Relaxed structures: Si0.03125Ge0.96875/ZnSe on In0.125Ga0.875As(110)

Each layer is strained to the substrate's lattice, and an alloy is one quasirandom cell.

A superlattice of the two layers (Ge62Se32Si2Zn32), relaxed in r2SCAN:
128
Lattice="8.0681 0 0 0 11.41 0 0 0 31.7503" pbc="T T T"
Ge 2.019 4.332 0.938
Ge 6.051 4.332 0.938
Ge 1.974 10.067 0.938
Ge 6.097 10.067 0.938
Si 0.001 0.047 1.062
Ge 4.035 0.012 1.092
Ge 0.001 5.726 1.094
Ge 4.035 5.73 1.095
Ge 0.001 1.567 2.938
Ge 4.035 1.598 2.969
Ge 2.011 3.001 2.987
Ge 6.059 3.001 2.987
Ge 0.001 7.304 2.975
Ge 4.035 7.315 2.969
Ge 2.012 8.724 2.984
Ge 6.058 8.724 2.983
Ge 0 0.138 4.948
Ge 4.035 0.138 4.95
Ge 2.014 4.421 4.979
Ge 6.055 4.421 4.979
Ge 0 5.841 4.952
Ge 4.035 5.845 4.95
Ge 2.016 10.133 4.98
Ge 6.053 10.133 4.98
Ge 4.034 1.578 6.938
Ge 0 7.282 6.939
Ge 4.034 7.289 6.942
Ge 0 1.556 6.96
Ge 2.013 2.987 6.966
Ge 6.055 2.987 6.966
Ge 2.013 8.704 6.967
Ge 6.056 8.704 6.967
Si 0 0.145 8.915
Ge 4.034 0.141 8.922
Ge 2.017 4.43 8.947
Ge 6.051 4.43 8.947
Ge 0 5.846 8.924
Ge 4.034 5.846 8.922
Ge 1.987 10.161 8.944
Ge 6.081 10.161 8.944
Ge 0 1.552 10.869
Ge 4.034 1.576 10.906
Ge 2.012 2.983 10.929
Ge 6.056 2.983 10.929
Ge 0 7.282 10.907
Ge 4.034 7.293 10.897
Ge 2.011 8.706 10.928
Ge 6.056 8.706 10.928
Ge -0.001 0.16 12.886
Ge 4.033 0.16 12.899
Ge 2.014 4.449 12.908
Ge 6.052 4.449 12.908
Ge -0.001 5.865 12.899
Ge 4.033 5.866 12.887
Ge 2.016 10.156 12.915
Ge 6.051 10.156 12.915
Ge 2.017 2.874 14.794
Ge 6.048 2.874 14.794
Ge 2.016 8.575 14.796
Ge 6.05 8.575 14.796
Ge 8.067 1.477 14.947
Ge 4.033 1.475 14.959
Ge 4.033 7.175 14.955
Ge 8.067 7.179 14.96
Zn 4.032 5.677 16.826
Zn 8.066 5.677 16.829
Zn 4.032 11.383 16.827
Zn 8.066 11.384 16.818
Se 2.015 4.19 16.912
Se 6.05 4.19 16.912
Se 2.015 9.895 16.91
Se 6.049 9.895 16.91
Se 4.032 1.287 18.911
Se 8.066 1.285 18.907
Zn 2.014 2.683 18.879
Zn 6.05 2.683 18.879
Se 4.032 6.993 18.91
Se 8.066 6.993 18.912
Zn 2.015 8.39 18.879
Zn 6.049 8.389 18.879
Se 2.015 4.146 20.847
Se 6.05 4.146 20.847
Se 2.015 9.852 20.847
Se 6.049 9.852 20.847
Zn 4.032 5.552 20.88
Zn 8.066 5.552 20.88
Zn 4.032 11.257 20.879
Zn 8.066 11.258 20.88
Zn 2.016 2.701 22.825
Zn 6.051 2.701 22.825
Zn 2.016 8.407 22.825
Zn 6.051 8.407 22.825
Se 4.033 1.296 22.85
Se 8.067 1.294 22.855
Se 4.033 7 22.852
Se 8.067 7 22.851
Se 2.017 4.148 24.8
Se 6.052 4.148 24.8
Zn 0 5.554 24.825
Zn 4.035 5.553 24.826
Se 2.017 9.853 24.801
Se 6.052 9.853 24.801
Zn 0 11.26 24.833
Zn 4.034 11.259 24.824
Se 0.002 1.295 26.818
Se 4.036 1.296 26.8
Zn 2.019 2.701 26.771
Zn 6.052 2.701 26.771
Se 0.001 6.998 26.804
Se 4.036 6.995 26.808
Zn 2.019 8.402 26.769
Zn 6.052 8.402 26.769
Se 2.019 4.136 28.743
Se 6.054 4.136 28.743
Se 2.021 9.843 28.738
Se 6.051 9.843 28.738
Zn 0.002 5.533 28.77
Zn 4.036 5.539 28.782
Zn 0.002 11.228 28.776
Zn 4.036 11.24 28.763
Se 4.036 1.335 30.729
Se 0.002 7.043 30.732
Se 4.036 7.062 30.741
Se 0.002 1.313 30.78
Zn 2.028 2.825 30.829
Zn 6.044 2.825 30.829
Zn 2.008 8.543 30.834
Zn 6.064 8.543 30.834
